Relaxed point defects in BaMoO4 (I41/a)

Each is one defect in a periodic cell, named by the atoms that it adds and removes. Nearby atoms may have rearranged, and its site needn't be the most stable one. Unless it was free, the lattice is the bulk crystal's, which may come from another functional.

One interstitial P atom (Ba10Mo10O40P, charge +1), loosely relaxed in r2SCAN:
61
Lattice="8.4245 2.8082 -6.3792 -2.8082 8.4245 -6.3792 8.4245 2.8082 6.3792" pbc="T T T"
O 7.683 11.109 -10.228
O 6.208 8.529 -8.9
Ba 8.342 7.045 -8.006
Mo 5.619 9.876 -7.905
Mo 0.117 9.307 -7.584
O 9.769 9.164 -7.137
O 7.009 4.849 -6.97
O 4.285 9.227 -6.934
O 6.957 10.472 -6.923
O -1.355 8.797 -6.731
O 1.09 8.082 -6.122
O 9.895 6.393 -5.756
O 12.402 13.304 -5.757
O 4.292 6.273 -5.738
O 6.892 7.618 -5.741
O 9.769 11.948 -5.669
Mo -0.027 7.142 -4.952
Ba 2.759 4.18 -4.888
Mo 11.27 6.949 -4.776
Ba 2.916 9.915 -4.757
Ba 8.375 4.252 -4.726
Mo 5.592 6.947 -4.741
Ba 8.528 9.568 -4.744
Mo 11.098 12.666 -4.743
O 0.924 6.063 -3.978
O 4.807 2.736 -3.755
O 6.249 5.635 -3.76
O 11.959 5.619 -3.831
O 4.89 8.225 -3.75
O 10.743 8.325 -3.789
O 11.818 11.405 -3.739
O 6.629 10.877 -3.457
O 9.296 5.892 -2.714
O 3.377 5.57 -2.619
O 13.581 8.226 -2.635
O 2.19 8.332 -2.648
O 7.793 2.791 -2.499
O 7.635 8.071 -2.429
O 9.246 11.08 -2.418
Mo 2.721 6.938 -1.701
Ba 11.263 4.142 -1.622
Ba 5.567 4.194 -1.595
Mo 14.138 6.933 -1.561
Ba 11.488 9.774 -1.594
Mo 8.587 6.932 -1.482
Ba 5.511 9.551 -1.464
O 9.751 8.005 -0.677
O 3.921 2.186 -0.617
O 12.765 6.331 -0.616
O 3.986 7.517 -0.611
O 7.192 6.134 -0.473
O 9.592 5.462 -0.085
O 4.137 4.801 0.6
O 7.14 3.617 0.664
O 7.116 9.005 0.686
Mo 8.157 5.016 1.065
Ba 5.393 7.095 1.624
O 7.944 6.404 2.176
P 9.296 3.944 2.784
O 10.218 4.732 3.814
O 6.398 2.795 3.883

One interstitial P atom (Ba10Mo10O40P, charge +3, atomic moments summing to 1.8 μB), loosely relaxed in r2SCAN:
61
Lattice="8.4245 2.8082 -6.3792 -2.8082 8.4245 -6.3792 8.4245 2.8082 6.3792" pbc="T T T"
O 7.829 11.35 -10.293
O 6.19 8.547 -9.106
Mo 5.652 9.857 -8.043
Ba 8.395 7.016 -7.823
O -1.188 8.949 -7.086
O 7.054 10.455 -7.148
O 4.358 9.237 -7.008
O 6.884 4.89 -6.937
O 10.052 9.223 -6.563
O 9.955 6.074 -5.799
O 9.733 12.129 -5.801
O 4.317 6.293 -5.714
O 6.895 7.69 -5.726
O 12.418 13.07 -5.743
O 1.484 7.65 -5.648
P 11.304 9.315 -5.53
Ba 8.32 4.072 -4.866
Ba 2.812 4.132 -4.785
Ba 2.924 9.936 -4.762
Mo 11.101 12.429 -4.806
Mo 5.622 6.966 -4.73
Ba 8.036 9.974 -4.736
Mo 0.179 7.128 -4.609
Mo 10.867 6.765 -4.473
O 11.67 10.571 -4.472
O 10.382 8.669 -4.249
O 5.08 2.47 -3.698
O 6.375 5.7 -3.733
O 4.984 8.291 -3.738
O 6.09 11.352 -3.668
O 12.127 5.876 -3.632
O 0.972 6.145 -3.26
O 9.421 6.085 -3.066
O 3.568 5.7 -2.673
O 9.314 11.438 -2.736
O 7.779 2.784 -2.581
O 13.422 8.404 -2.591
O 2.21 2.719 -2.507
O 2.208 8.531 -2.495
O 7.8 8.514 -2.479
Mo 2.538 6.912 -1.918
Mo 8.545 7.099 -1.781
Mo 2.895 1.357 -1.612
Ba 5.563 4.197 -1.552
Ba 11.173 4.314 -1.632
Mo 14.014 7.06 -1.587
Ba 11.325 9.859 -1.578
Ba 5.52 9.743 -1.536
O 7.34 6.242 -0.843
O 9.827 7.646 -0.722
O 4.156 2.016 -0.561
O 12.699 6.384 -0.61
O 3.766 7.275 -0.354
O 9.766 4.72 0.661
O 6.962 3.878 0.793
O 3.763 5.189 0.826
O 7.434 9.021 0.835
Ba 5.974 6.894 1.568
Mo 8.416 4.301 1.713
O 8.034 5.758 2.645
O 6.335 2.957 3.858

One interstitial P atom (Ba10Mo10O40P, charge -2, atomic moments summing to 0.9 μB), loosely relaxed in r2SCAN:
61
Lattice="8.4245 2.8082 -6.3792 -2.8082 8.4245 -6.3792 8.4245 2.8082 6.3792" pbc="T T T"
O 7.71 11.154 -10.121
O 6.259 8.534 -8.985
Ba 8.377 6.955 -8.025
Mo 5.646 9.85 -7.978
O 9.891 9.119 -7.096
O 6.989 10.505 -7.046
O 6.92 4.874 -6.901
O 4.389 9.162 -6.94
O 4.3 6.228 -5.79
O 9.92 11.906 -5.795
O 9.84 6.386 -5.661
O 6.859 7.64 -5.712
O 1.36 7.758 -5.669
O 12.53 13.275 -5.747
Ba 2.68 4.146 -4.778
Ba 8.451 4.188 -4.755
Ba 8.472 9.689 -4.791
Mo 11.188 12.623 -4.793
Mo 5.586 6.869 -4.748
Mo 11.219 7 -4.74
Mo 0.055 7.068 -4.706
Ba 3.062 9.936 -4.732
O 6.138 10.391 -3.933
O 4.863 2.694 -3.841
O 6.295 5.532 -3.827
O 12 5.691 -3.833
O 11.863 11.359 -3.755
O 0.785 5.856 -3.653
O 4.845 8.027 -3.655
O 10.673 8.348 -3.731
O 3.492 5.695 -2.656
O 9.253 5.787 -2.695
O 7.718 2.727 -2.555
O 2.127 8.333 -2.642
O 9.118 11.22 -2.567
O 7.814 8.171 -2.535
O 13.418 8.25 -2.55
O 2.269 2.929 -2.342
Mo 2.775 6.991 -1.692
Mo 2.758 1.341 -1.64
Ba 5.493 4.141 -1.593
Ba 11.28 4.213 -1.621
Mo 8.553 6.928 -1.516
Mo 14.04 6.973 -1.491
Ba 5.709 9.648 -1.516
Ba 11.23 9.908 -1.526
O 4.177 1.891 -0.698
O 7.101 6.308 -0.641
O 4.039 7.655 -0.638
O 9.755 7.896 -0.614
O 1.581 0.695 -0.483
O 12.719 6.316 -0.508
O 9.546 5.362 -0.046
O 3.99 4.88 0.544
O 6.823 3.749 0.655
O 7.205 9.117 0.703
Mo 8.235 4.82 1.163
Ba 5.463 7.04 1.583
O 7.761 6.207 2.275
P 9.219 3.55 2.715
O 6.276 2.806 3.991

One interstitial P atom (Ba10Mo10O40P, atomic moments summing to 0.9 μB), loosely relaxed in r2SCAN:
61
Lattice="8.4245 2.8082 -6.3792 -2.8082 8.4245 -6.3792 8.4245 2.8082 6.3792" pbc="T T T"
O 7.66 11.094 -10.176
O 6.21 8.506 -8.885
Ba 8.364 7.043 -8
Mo 5.626 9.874 -7.918
Mo 0.248 9.271 -7.516
O 9.782 9.176 -7.127
O 7.005 4.866 -6.973
O 4.299 9.234 -6.933
O 6.96 10.486 -6.943
O -1.227 8.607 -6.54
O 1.212 8.087 -6.114
O 4.3 6.283 -5.756
O 12.373 13.342 -5.772
O 9.871 6.414 -5.75
O 6.891 7.633 -5.736
O 9.787 11.934 -5.699
Mo -0.108 7.219 -5.032
Ba 2.705 4.222 -4.901
Ba 8.41 4.225 -4.763
Mo 11.268 6.956 -4.795
Ba 2.927 9.907 -4.756
Mo 11.088 12.676 -4.753
Mo 5.596 6.94 -4.741
Ba 8.518 9.597 -4.715
O 0.943 6.161 -4.122
O 4.771 2.738 -3.774
O 6.248 5.605 -3.789
O 11.967 5.636 -3.841
O 10.737 8.316 -3.791
O 11.845 11.426 -3.759
O 4.888 8.197 -3.727
O 6.544 10.866 -3.504
O 9.279 5.848 -2.737
O 3.37 5.595 -2.617
O 13.569 8.216 -2.635
O 2.193 8.359 -2.613
O 7.775 2.769 -2.525
O 9.213 11.039 -2.487
O 7.619 8.032 -2.445
Mo 2.734 6.964 -1.683
Ba 5.557 4.181 -1.594
Ba 11.256 4.157 -1.627
Ba 11.449 9.804 -1.608
Mo 8.584 6.895 -1.498
Mo 14.128 6.938 -1.549
Ba 5.574 9.579 -1.432
O 9.763 7.98 -0.737
O 3.92 2.277 -0.557
O 12.751 6.345 -0.605
O 4.005 7.545 -0.599
O 7.187 6.127 -0.478
O 9.585 5.46 -0.101
O 4.117 4.853 0.588
O 7.121 3.617 0.669
O 7.076 8.933 0.73
Mo 8.158 5.003 1.083
Ba 5.414 7.076 1.631
O 7.989 6.411 2.187
P 9.297 3.946 2.798
O 6.383 2.791 3.91
O 10.134 4.69 3.882

One interstitial P atom (Ba10Mo10O40P, charge +2, atomic moments summing to 0.9 μB), loosely relaxed in r2SCAN:
61
Lattice="8.4245 2.8082 -6.3792 -2.8082 8.4245 -6.3792 8.4245 2.8082 6.3792" pbc="T T T"
O 7.772 11.213 -10.202
O 6.412 8.528 -8.915
Ba 8.4 7.021 -7.871
Mo 5.669 9.807 -7.921
O 10.209 9.057 -7.247
O 6.902 4.917 -6.977
O 4.338 9.145 -6.964
O 6.956 10.479 -6.916
P 11.3 9.518 -6.131
O 1.289 7.931 -5.874
O 4.371 6.175 -5.831
O 12.571 13.181 -5.761
O 9.919 11.975 -5.672
O 9.771 6.264 -5.617
O 6.7 7.83 -5.581
Ba 2.819 4.001 -4.87
Ba 8.339 4.098 -4.76
Ba 2.877 9.96 -4.843
Mo 5.495 6.911 -4.698
Mo 11.075 6.929 -4.674
Mo 0.176 7.168 -4.748
Mo 11.265 12.611 -4.706
Ba 8.312 9.942 -4.643
O 5.051 2.74 -3.759
O 6.378 5.686 -3.801
O 11.959 5.741 -3.771
O 1.193 6.089 -3.664
O 10.386 8.173 -3.681
O 6.165 11.274 -3.747
O 11.985 11.33 -3.719
O 4.5 8.002 -3.595
O 3.739 5.538 -2.971
O 2.014 8.527 -2.785
O 9.109 5.749 -2.598
O 13.355 8.31 -2.644
O 2.076 2.697 -2.523
O 7.819 2.703 -2.507
O 7.687 8.361 -2.549
O 9.181 11.456 -2.494
Mo 2.827 6.98 -2.448
Ba 5.657 4.23 -1.597
Ba 11.209 4.202 -1.562
Mo 8.418 7.044 -1.6
Mo 14.048 7.035 -1.614
Ba 11.261 9.821 -1.568
Mo 2.791 1.459 -1.487
Ba 5.579 9.774 -1.544
O 3.93 7.401 -0.771
O 12.758 6.289 -0.664
O 1.471 0.703 -0.581
O 7.124 6.371 -0.599
O 9.724 7.702 -0.604
O 3.963 2.319 -0.446
O 3.695 5.241 0.548
O 7.006 3.714 0.711
O 9.696 4.766 0.656
O 7.365 9.083 0.761
Mo 8.38 4.235 1.689
Ba 5.807 7.089 1.7
O 7.848 5.63 2.654
O 6.358 2.956 3.785

One interstitial P atom (Ba10Mo10O40P, charge +4, atomic moments summing to 0.7 μB), loosely relaxed in r2SCAN:
61
Lattice="8.4245 2.8082 -6.3792 -2.8082 8.4245 -6.3792 8.4245 2.8082 6.3792" pbc="T T T"
O 7.72 11.219 -10.181
O 6.431 8.487 -8.924
Mo 5.669 9.796 -7.987
Ba 8.4 6.983 -7.868
O 10.17 9.267 -7.281
O 6.902 4.864 -6.97
O 4.352 9.171 -6.99
O 6.951 10.486 -6.99
P 11.194 9.835 -6.208
O 4.332 6.153 -5.788
O 1.279 7.905 -5.8
O 10.411 11.312 -5.823
O 9.78 6.494 -5.606
O 12.683 13.209 -5.634
O 6.577 7.816 -5.494
Ba 2.888 10.061 -4.893
Ba 8.44 4.213 -4.783
Mo 11.394 12.532 -4.687
Mo 5.42 6.859 -4.622
Mo 0.208 7.177 -4.631
Mo 11.042 7.151 -4.61
Ba 8.156 9.88 -4.631
O 4.911 2.526 -3.814
O 6.343 5.614 -3.82
O 11.932 5.89 -3.81
O 6.059 11.217 -3.762
O 12.121 11.3 -3.693
O 10.281 8.306 -3.558
O 1.272 6.069 -3.481
O 4.373 7.968 -3.455
O 3.732 5.592 -3.059
O 1.914 8.444 -3.058
O 7.781 2.658 -2.615
O 9.099 5.759 -2.605
Mo 2.819 7.016 -2.554
O 13.292 8.222 -2.565
O 7.571 8.326 -2.555
O 9.146 11.416 -2.567
O 2.12 2.733 -2.548
Mo 2.836 1.468 -1.553
Ba 5.705 4.161 -1.647
Ba 11.174 4.242 -1.628
Mo 8.389 7.052 -1.613
Mo 14.015 6.958 -1.541
Ba 11.242 9.849 -1.513
Ba 5.648 9.868 -1.486
O 3.852 7.56 -0.867
O 1.522 0.776 -0.587
O 4.068 2.283 -0.553
O 7.129 6.343 -0.604
O 9.684 7.716 -0.611
O 12.808 6.126 -0.521
O 7.02 3.802 0.676
O 9.835 4.624 0.678
O 3.574 5.6 0.652
O 7.46 9.036 0.887
Ba 11.149 6.799 1.482
Mo 8.427 4.214 1.656
Ba 5.881 6.962 1.731
O 7.98 5.636 2.615
O 6.307 2.888 3.84

One interstitial P atom (Ba10Mo10O40P, charge +5), loosely relaxed in r2SCAN:
61
Lattice="8.4245 2.8082 -6.3792 -2.8082 8.4245 -6.3792 8.4245 2.8082 6.3792" pbc="T T T"
O 7.764 11.259 -10.092
O 6.673 8.696 -9.247
Ba 8.399 6.651 -8.071
Mo 5.765 9.797 -8.127
O 6.554 4.945 -7.24
O 4.492 8.997 -7.228
O 6.94 10.448 -6.98
O 9.997 8.491 -6.905
O 12.515 12.787 -6.079
O 6.97 7.492 -5.993
P 11.165 8.589 -5.867
O 4.155 6.548 -5.738
O 9.788 11.667 -5.653
O 1.149 7.76 -5.592
Ba 8.107 3.896 -4.962
Ba 3.094 4.177 -4.914
Mo 5.676 6.984 -4.915
Ba 3.067 9.711 -4.911
Mo 11.221 12.428 -4.923
O 9.684 6.208 -4.673
Ba 8.051 9.698 -4.716
Mo -0.096 7.081 -4.603
O 10.629 8.837 -4.453
O 5.206 2.708 -4.099
O 6.285 5.611 -3.981
O 5.429 8.444 -3.908
Mo 11.052 6.739 -3.798
O 12.069 5.364 -3.692
O 11.952 11.336 -3.739
O 1.079 6.172 -3.157
O 12.729 7.899 -2.873
O 3.799 6.029 -2.839
O 7.872 2.771 -2.565
O 2.559 3.043 -2.573
O 8.755 11.321 -2.588
O 2.484 8.436 -2.344
Mo 2.454 6.75 -2.076
O 10.246 6.759 -2.083
O 8.229 8.486 -2.014
Mo 13.852 6.845 -1.839
Ba 5.808 10.059 -1.752
Ba 5.577 4.086 -1.731
Mo 2.842 1.548 -1.644
Ba 11.041 10.027 -1.628
Ba 11.232 4.038 -1.41
Mo 8.617 7.148 -0.974
O 7.078 6.357 -0.758
O 1.33 1.294 -0.731
O 4.306 1.809 -0.7
O 12.842 6.002 -0.677
O 3.549 6.88 -0.205
O 9.425 5.283 0.123
O 6.995 3.575 0.47
O 9.071 7.931 0.534
O 3.577 4.517 0.706
O 6.959 9.523 0.748
Mo 8.296 4.417 1.288
Ba 5.612 7.211 1.581
O 9.146 3.279 2.295
O 7.601 5.643 2.35
O 6.378 2.892 3.615

One interstitial Fe atom (Ba10FeMo10O40, charge +2, atomic moments summing to 3.9 μB), loosely relaxed in r2SCAN:
61
Lattice="8.4245 2.8082 -6.3792 -2.8082 8.4245 -6.3792 8.4245 2.8082 6.3792" pbc="T T T"
O 7.753 11.189 -10.167
O 6.297 8.465 -8.957
Mo 5.564 9.798 -8.06
Ba 8.412 6.986 -7.95
O 6.816 10.569 -7.078
O 6.89 4.874 -7.006
O 4.284 9.145 -7.034
O 9.886 9.224 -6.983
O 4.254 6.315 -5.755
O 9.98 6.344 -5.767
O 6.873 7.634 -5.779
O 1.314 7.704 -5.752
O 10.085 11.754 -5.748
O 12.5 13.391 -5.736
Fe 11.075 9.978 -5.45
Ba 2.728 4.199 -4.796
Ba 8.449 4.239 -4.808
Mo 5.577 6.956 -4.776
Mo 11.255 7.048 -4.81
Ba 2.845 9.846 -4.817
Ba 8.035 9.822 -4.772
Mo 0.011 7.059 -4.75
Mo 11.271 12.686 -4.727
O 10.599 8.63 -4.097
O 11.973 11.23 -3.916
O 4.856 2.667 -3.768
O 6.269 5.65 -3.805
O 11.911 5.821 -3.757
O 4.949 8.27 -3.76
O 0.697 5.793 -3.712
O 6.158 11.309 -3.736
O 7.617 2.564 -2.769
O 9.149 5.768 -2.654
O 2.156 8.327 -2.65
O 9.101 11.339 -2.655
O 2.127 2.707 -2.573
O 3.49 5.681 -2.622
O 7.747 8.338 -2.573
O 13.286 8.252 -2.594
Mo 2.786 6.996 -1.718
Mo 2.818 1.389 -1.62
Ba 5.645 4.173 -1.613
Ba 11.231 4.216 -1.587
Mo 8.431 7.016 -1.62
Mo 13.995 6.982 -1.573
Ba 11.204 9.827 -1.575
Ba 5.601 9.824 -1.539
O 1.521 0.706 -0.625
O 4.12 2.065 -0.622
O 7.15 6.299 -0.633
O 9.74 7.677 -0.635
O 12.742 6.266 -0.53
O 4.023 7.624 -0.518
O 4.087 4.902 0.526
O 7.079 3.605 0.628
O 9.779 4.78 0.646
O 7.14 9.153 0.65
Mo 8.412 4.212 1.615
Ba 5.841 6.973 1.626
O 7.823 5.56 2.594
O 6.243 2.863 3.832

One interstitial Fe atom (Ba10FeMo10O40, charge +4, atomic moments summing to 2 μB), loosely relaxed in r2SCAN:
61
Lattice="8.4245 2.8082 -6.3792 -2.8082 8.4245 -6.3792 8.4245 2.8082 6.3792" pbc="T T T"
O 7.659 11.224 -10.15
O 4.466 10.463 -9.514
O 6.282 8.241 -8.883
Mo 5.512 9.642 -8.198
Ba 8.456 6.958 -7.888
O 6.679 10.656 -7.392
O 6.868 4.89 -6.964
O 4.352 9.111 -7.01
O 10.015 9.248 -6.817
O 10.101 6.274 -5.81
O 12.366 13.384 -5.81
O 4.308 6.308 -5.69
O 1.305 7.734 -5.691
O 6.9 7.707 -5.687
O 10.322 11.473 -5.442
Fe 11.233 9.83 -5.299
Ba 8.425 4.214 -4.865
Ba 2.648 4.186 -4.766
Ba 2.969 9.856 -4.767
Ba 8.005 10.028 -4.832
Mo 5.63 6.94 -4.711
Mo -0.016 7.098 -4.712
Mo 10.984 7.006 -4.532
Mo 11.483 12.653 -4.531
O 10.32 8.828 -4.049
O 12.148 10.832 -4.049
O 4.798 2.602 -3.869
O 12.05 5.821 -3.869
O 6.378 5.62 -3.773
O 5.9 11.199 -3.833
O 0.66 5.869 -3.623
O 4.953 8.167 -3.618
O 9.576 6.39 -3.136
O 3.464 5.706 -2.585
O 2.152 8.338 -2.586
O 13.297 8.25 -2.606
O 9.166 11.408 -2.604
O 7.757 8.609 -2.503
O 2.272 2.781 -2.444
Mo 8.53 7.209 -1.819
Mo 2.809 7.023 -1.664
Ba 5.521 4.172 -1.639
Ba 11.326 4.251 -1.639
Mo 2.904 1.417 -1.52
Mo 13.944 7.009 -1.521
Ba 11.233 9.83 -1.508
Ba 5.584 9.893 -1.509
O 7.364 6.193 -1.015
O 1.555 0.729 -0.584
O 9.689 7.741 -0.63
O 4.249 2.059 -0.546
O 12.6 6.366 -0.547
O 4.027 7.604 -0.436
O 6.945 3.908 0.638
O 9.903 4.519 0.638
O 7.139 9.142 0.689
O 3.72 5.376 0.937
Ba 6.037 6.823 1.547
Mo 8.425 4.211 1.567
O 8.138 5.643 2.551
O 6.152 2.838 3.934

One interstitial Fe atom (Ba10FeMo10O40, atomic moments summing to 2 μB), loosely relaxed in r2SCAN:
61
Lattice="8.4245 2.8082 -6.3792 -2.8082 8.4245 -6.3792 8.4245 2.8082 6.3792" pbc="T T T"
O 7.753 11.145 -10.184
O 6.333 8.524 -8.934
Mo 5.604 9.83 -7.992
Ba 8.475 7.05 -7.938
O 6.93 4.913 -6.994
O 4.3 9.158 -7
O 6.863 10.564 -6.991
O 9.913 9.179 -6.852
O 9.997 11.945 -5.969
O 4.272 6.337 -5.756
O 9.959 6.338 -5.77
O 1.347 7.702 -5.76
O 6.887 7.658 -5.759
O 12.568 13.387 -5.731
Fe 11.124 10.191 -5.6
Ba 8.437 4.226 -4.791
Mo 0.041 7.036 -4.773
Mo 5.585 6.981 -4.766
Mo 11.221 7.081 -4.786
Ba 2.813 9.827 -4.762
Ba 8.19 9.82 -4.754
Mo 11.278 12.584 -4.832
Ba 2.835 4.174 -4.742
O 12.018 11.092 -3.97
O 10.488 8.417 -3.854
O 0.695 5.716 -3.786
O 6.25 5.653 -3.801
O 11.937 5.808 -3.792
O 4.932 8.29 -3.766
O 6.227 11.325 -3.769
O 4.82 2.445 -3.692
O 2.11 2.675 -2.566
O 7.713 2.663 -2.644
O 9.128 5.744 -2.632
O 2.057 8.308 -2.617
O 7.708 8.303 -2.559
O 13.369 8.328 -2.597
O 9.066 11.265 -2.57
O 3.498 5.62 -2.477
Mo 2.826 1.38 -1.598
Ba 5.595 4.156 -1.6
Ba 11.241 4.238 -1.614
Mo 2.814 7.039 -1.625
Mo 8.44 7.008 -1.6
Mo 14.042 7.037 -1.588
Ba 11.246 9.833 -1.617
Ba 5.619 9.858 -1.555
O 1.534 0.729 -0.581
O 4.126 2.059 -0.599
O 7.175 6.271 -0.611
O 12.741 6.377 -0.587
O 9.751 7.679 -0.617
O 4.151 7.829 -0.612
O 7.082 3.58 0.64
O 9.747 4.857 0.632
O 4.077 5.011 0.608
O 7.186 9.159 0.593
Mo 8.417 4.221 1.61
Ba 5.817 7.016 1.603
O 7.804 5.531 2.624
O 6.281 2.907 3.818

One interstitial Fe atom (Ba10FeMo10O40, charge -2), loosely relaxed in r2SCAN:
61
Lattice="8.4245 2.8082 -6.3792 -2.8082 8.4245 -6.3792 8.4245 2.8082 6.3792" pbc="T T T"
O 7.606 11.132 -10.178
O 6.338 8.564 -8.941
Ba 8.418 6.968 -8.016
Mo 5.566 9.804 -7.935
O 9.632 9.118 -7.131
O 6.899 4.774 -6.96
O 4.37 9.051 -6.865
O 6.842 10.532 -6.95
Fe 11.526 11.569 -6.47
O 6.964 7.647 -5.854
O 1.3 7.772 -5.782
O 4.342 6.319 -5.716
O 9.929 6.32 -5.729
O 9.898 11.808 -5.515
O 12.833 12.692 -5.542
Mo 5.658 7.083 -4.802
Ba 2.821 9.836 -4.781
Ba 8.423 9.771 -4.815
Ba 8.273 4.093 -4.721
Ba 2.873 4.24 -4.724
Mo 11.222 7.019 -4.743
Mo 0.047 7.072 -4.728
Mo 11.252 12.576 -4.467
O 5.189 3.08 -4.047
O 5.061 8.491 -3.928
O 0.653 5.666 -3.836
O 11.947 5.736 -3.756
O 6.32 11.395 -3.847
O 6.38 5.886 -3.724
O 10.528 8.297 -3.73
O 11.964 11.434 -3.254
O 1.788 8.144 -2.981
O 2.175 2.707 -2.575
O 9.1 5.67 -2.56
O 13.44 8.41 -2.599
O 7.657 2.712 -2.478
O 3.469 5.68 -2.501
O 7.808 8.324 -2.547
O 9.094 11.361 -2.523
Mo 14.022 7.029 -1.655
Mo 2.537 7.094 -1.702
Ba 11.299 4.136 -1.56
Ba 5.528 4.367 -1.603
Mo 8.45 6.99 -1.569
Ba 5.733 9.902 -1.645
Mo 2.82 1.436 -1.532
Ba 11.227 9.749 -1.494
O 4.256 7.842 -1.183
O 12.66 6.392 -0.732
O 4.135 2.146 -0.579
O 7.141 6.361 -0.557
O 9.76 7.648 -0.585
O 1.491 0.809 -0.547
O 7.106 3.54 0.568
O 9.717 4.938 0.555
O 7.257 9.194 0.573
O 4.07 4.958 0.665
Mo 8.41 4.248 1.533
Ba 5.474 7.273 1.532
O 7.727 5.535 2.531
O 6.296 2.929 3.737

One interstitial Fe atom (Ba10FeMo10O40, charge -1, atomic moments summing to 1.1 μB), loosely relaxed in r2SCAN:
61
Lattice="8.4245 2.8082 -6.3792 -2.8082 8.4245 -6.3792 8.4245 2.8082 6.3792" pbc="T T T"
O 7.604 11.117 -10.165
O 6.328 8.531 -8.941
Ba 8.419 6.961 -8.007
Mo 5.557 9.797 -7.971
O 9.637 9.149 -7.141
O 6.909 4.78 -6.964
O 6.818 10.568 -7.005
O 4.367 9.058 -6.893
Fe 11.52 11.579 -6.485
O 6.966 7.665 -5.835
O 1.272 7.763 -5.774
O 4.346 6.313 -5.712
O 9.942 6.355 -5.738
O 12.805 12.874 -5.556
O 10.002 11.912 -5.458
Mo 5.659 7.078 -4.795
Ba 2.824 9.844 -4.8
Ba 8.441 9.825 -4.823
Ba 2.832 4.225 -4.74
Ba 8.348 4.178 -4.739
Mo 11.234 7.041 -4.744
Mo 0.014 7.056 -4.739
Mo 11.383 12.664 -4.363
O 5.046 3.022 -3.907
O 5.038 8.468 -3.909
O 6.315 11.391 -3.86
O 0.646 5.677 -3.825
O 11.938 5.744 -3.761
O 6.368 5.864 -3.725
O 10.539 8.324 -3.743
O 11.954 11.385 -3.273
O 1.826 8.159 -2.964
O 7.585 2.628 -2.593
O 2.155 2.686 -2.584
O 9.105 5.667 -2.558
O 7.815 8.318 -2.572
O 13.424 8.374 -2.592
O 3.448 5.648 -2.503
O 9.077 11.328 -2.499
Mo 2.546 7.058 -1.742
Ba 5.774 9.907 -1.662
Ba 11.26 4.166 -1.594
Ba 5.539 4.361 -1.583
Mo 8.44 6.991 -1.58
Mo 14.034 7.01 -1.642
Mo 2.82 1.43 -1.536
Ba 11.213 9.726 -1.466
O 4.241 7.825 -1.142
O 12.698 6.349 -0.695
O 4.136 2.148 -0.589
O 7.131 6.363 -0.57
O 9.744 7.643 -0.586
O 1.495 0.812 -0.538
O 9.72 4.927 0.542
O 7.114 3.538 0.55
O 7.214 9.167 0.58
O 4.091 4.974 0.665
Mo 8.413 4.244 1.521
Ba 5.555 7.17 1.564
O 7.723 5.538 2.511
O 6.31 2.909 3.751

One interstitial Fe atom (Ba10FeMo10O40, charge +1, atomic moments summing to 2.9 μB), loosely relaxed in r2SCAN:
61
Lattice="8.4245 2.8082 -6.3792 -2.8082 8.4245 -6.3792 8.4245 2.8082 6.3792" pbc="T T T"
O 7.761 11.171 -10.185
O 6.331 8.505 -8.955
Ba 8.434 6.994 -7.963
Mo 5.584 9.814 -8.033
O 6.907 4.869 -7.007
O 4.287 9.147 -7.031
O 6.834 10.562 -7.03
O 9.845 9.168 -6.948
O 4.24 6.327 -5.766
O 9.973 6.362 -5.778
O 6.874 7.615 -5.795
O 1.321 7.694 -5.766
O 9.997 11.823 -5.83
O 12.518 13.382 -5.749
Fe 11.098 10.149 -5.513
Ba 2.782 4.192 -4.767
Ba 8.451 4.242 -4.809
Mo 0.017 7.041 -4.771
Mo 5.567 6.963 -4.791
Mo 11.251 7.1 -4.829
Ba 2.802 9.838 -4.802
Ba 8.087 9.783 -4.776
Mo 11.272 12.629 -4.78
O 10.615 8.646 -4.097
O 12.017 11.217 -3.886
O 6.235 5.646 -3.819
O 0.695 5.753 -3.757
O 4.951 8.297 -3.796
O 4.837 2.559 -3.739
O 11.873 5.879 -3.732
O 6.199 11.315 -3.75
O 7.687 2.629 -2.708
O 2.108 2.675 -2.592
O 9.105 5.738 -2.622
O 2.121 8.33 -2.605
O 7.732 8.309 -2.558
O 13.321 8.296 -2.583
O 9.069 11.282 -2.642
O 3.481 5.657 -2.522
Mo 2.809 1.363 -1.635
Ba 5.629 4.152 -1.624
Ba 11.225 4.224 -1.592
Mo 2.761 7.007 -1.64
Mo 8.421 7 -1.587
Mo 14.009 6.999 -1.587
Ba 5.589 9.818 -1.555
Ba 11.208 9.827 -1.608
O 1.516 0.702 -0.621
O 4.119 2.03 -0.644
O 7.142 6.285 -0.599
O 12.739 6.308 -0.558
O 9.746 7.666 -0.622
O 4.071 7.699 -0.515
O 4.152 4.87 0.542
O 7.093 3.557 0.62
O 9.749 4.831 0.636
O 7.151 9.148 0.616
Mo 8.408 4.204 1.607
Ba 5.805 6.991 1.63
O 7.778 5.521 2.603
O 6.246 2.877 3.807
